Relaxed structures from a DFT study of CoCp2 adsorbed on bare Si(100), with buckled dimers (p(2×2))

They can include metastable forms and reference structures, such as a clean host or a free molecule. Learned potentials proposed many of the starting structures, and made any amorphous part.

A slab (C10CoH26Si56, net moment 1 μB), relaxed in r2SCAN+rVV10 with the first 32 atoms held:
93
Lattice="10.8715 0 0 0 10.8715 0 0 0 30" pbc="T T F"
H 0.814 0.797 5.007
H 6.227 0.815 5
H 1.92 1.904 5.007
H 7.338 1.927 5
H 3.515 3.532 5.007
H 8.969 3.509 5
H 4.622 4.638 5.007
H 10.08 4.62 5
H 6.25 6.233 5.007
H 0.791 6.251 5
H 7.356 7.339 5.007
H 1.903 7.362 5
H 3.533 8.945 5
H 8.951 8.968 5.007
H 4.644 10.056 5
H 10.057 10.074 5.007
Si 0 0 5.929
Si 5.436 0 5.929
Si 2.718 2.718 5.929
Si 8.154 2.718 5.929
Si 0 5.436 5.929
Si 5.436 5.436 5.929
Si 2.718 8.154 5.929
Si 8.154 8.154 5.929
Si 4.077 1.359 7.287
Si 9.513 1.359 7.287
Si 1.359 4.077 7.287
Si 6.795 4.077 7.287
Si 4.077 6.795 7.287
Si 9.513 6.795 7.287
Si 1.359 9.513 7.287
Si 6.795 9.513 7.287
Si 8.148 0.01 8.649
Si 5.476 2.676 8.642
Si 10.831 2.757 8.64
Si 2.707 5.449 8.645
Si 8.163 5.426 8.643
Si 0.041 8.12 8.647
Si 5.386 8.202 8.639
Si 2.733 10.855 8.643
Si 1.342 1.373 9.897
Si 4.092 4.056 9.908
Si 6.771 6.822 9.894
Si 9.548 9.511 9.927
Si 6.807 1.335 10.091
Si 9.496 4.093 10.089
Si 1.384 6.787 10.092
Si 4.059 9.529 10.106
Si 2.739 2.686 11.216
Si 5.438 5.44 11.225
Si 8.149 8.16 11.221
Si 0.045 10.862 11.258
Si 5.437 0.004 11.511
Si 8.148 2.715 11.486
Si 0.004 5.44 11.483
Si 2.716 8.153 11.518
Si 9.63 1.341 12.742
Si 4.036 1.475 12.75
Si 1.399 3.953 12.71
Si 6.654 4.078 12.748
Si 9.503 6.934 12.736
Si 4.235 6.8 12.768
Si 6.788 9.357 12.764
Si 1.264 9.55 12.791
Si 3.46 4.726 13.479
Si 7.448 6.138 13.491
Si 8.855 10.145 13.484
Si 2.233 0.512 13.927
Si 0.558 2.185 14.043
Si 5.008 3.133 14.171
Si 5.879 7.713 14.231
Si 10.432 8.585 14.159
H 9.51 4.178 14.447
C 9.797 4.046 15.48
H 0.646 5.471 15.705
C 2.493 0.484 15.838
H 3.545 0.214 16.014
Co 0.236 2.636 16.227
H 8.264 2.592 16.221
C 10.839 4.763 16.156
H 1.449 9.386 16.285
H 2.919 2.627 16.442
C 9.11 3.229 16.431
C 2.193 1.825 16.487
C 1.563 10.43 16.541
C 0.881 0.208 17.511
C 10.834 4.334 17.492
C 1.319 1.599 17.575
C 9.768 3.387 17.669
H 0.141 10.64 18.166
H 0.662 4.643 18.255
H 1.293 2.177 18.49
H 9.518 2.882 18.59

A slab (C10CoH26Si56, net moment 1 μB), relaxed in r2SCAN+rVV10 with the first 32 atoms held:
93
Lattice="10.8715 0 0 0 10.8715 0 0 0 30" pbc="T T F"
H 0.814 0.797 5.007
H 6.227 0.815 5
H 1.92 1.904 5.007
H 7.338 1.927 5
H 3.515 3.532 5.007
H 8.969 3.509 5
H 4.622 4.638 5.007
H 10.08 4.62 5
H 6.25 6.233 5.007
H 0.791 6.251 5
H 7.356 7.339 5.007
H 1.903 7.362 5
H 3.533 8.945 5
H 8.951 8.968 5.007
H 4.644 10.056 5
H 10.057 10.074 5.007
Si 0 0 5.929
Si 5.436 0 5.929
Si 2.718 2.718 5.929
Si 8.154 2.718 5.929
Si 0 5.436 5.929
Si 5.436 5.436 5.929
Si 2.718 8.154 5.929
Si 8.154 8.154 5.929
Si 4.077 1.359 7.287
Si 9.513 1.359 7.287
Si 1.359 4.077 7.287
Si 6.795 4.077 7.287
Si 4.077 6.795 7.287
Si 9.513 6.795 7.287
Si 1.359 9.513 7.287
Si 6.795 9.513 7.287
Si 8.137 0.017 8.644
Si 5.481 2.672 8.642
Si 10.832 2.754 8.643
Si 2.708 5.445 8.646
Si 8.166 5.425 8.642
Si 0.038 8.116 8.643
Si 5.4 8.195 8.644
Si 2.729 10.861 8.644
Si 1.338 1.371 9.915
Si 4.099 4.051 9.904
Si 6.786 6.816 9.912
Si 9.526 9.501 9.903
Si 6.81 1.344 10.106
Si 9.49 4.089 10.088
Si 1.377 6.78 10.091
Si 4.066 9.537 10.089
Si 10.841 0.017 11.235
Si 2.716 2.717 11.235
Si 5.439 5.434 11.225
Si 8.137 8.186 11.234
Si 5.428 0.003 11.514
Si 8.155 2.724 11.51
Si 0.002 5.425 11.483
Si 2.73 8.155 11.485
Si 4.226 6.797 12.744
Si 9.473 6.894 12.718
Si 1.261 9.556 12.721
Si 9.634 1.344 12.757
Si 4.076 1.514 12.777
Si 1.354 3.936 12.757
Si 6.638 4.071 12.766
Si 6.819 9.399 12.756
Si 2.004 0.743 13.503
Si 3.411 4.746 13.479
Si 7.414 6.139 13.483
Si 8.645 10.389 13.831
Si 10.326 8.706 13.972
Si 0.412 2.296 14.201
Si 4.979 3.177 14.222
Si 5.872 7.735 14.182
H 0.775 6.055 15.644
H 3.246 7.125 15.619
C 2.32 7.642 15.827
C 10.858 8.204 15.783
C 1.001 7.092 15.863
C 2.203 9.011 16.227
H 9.928 7.97 16.31
H 3.021 9.707 16.359
C 0.818 9.246 16.488
H 0.425 10.193 16.836
Co 1.603 7.791 17.645
H 1.296 5.186 18.551
H 3.743 6.279 18.758
C 1.509 6.192 18.881
C 2.812 6.77 18.996
H 10.343 7.033 19.301
C 0.541 7.168 19.264
C 2.656 8.112 19.413
C 1.257 8.367 19.557
H 3.446 8.833 19.555
H 0.817 9.313 19.835
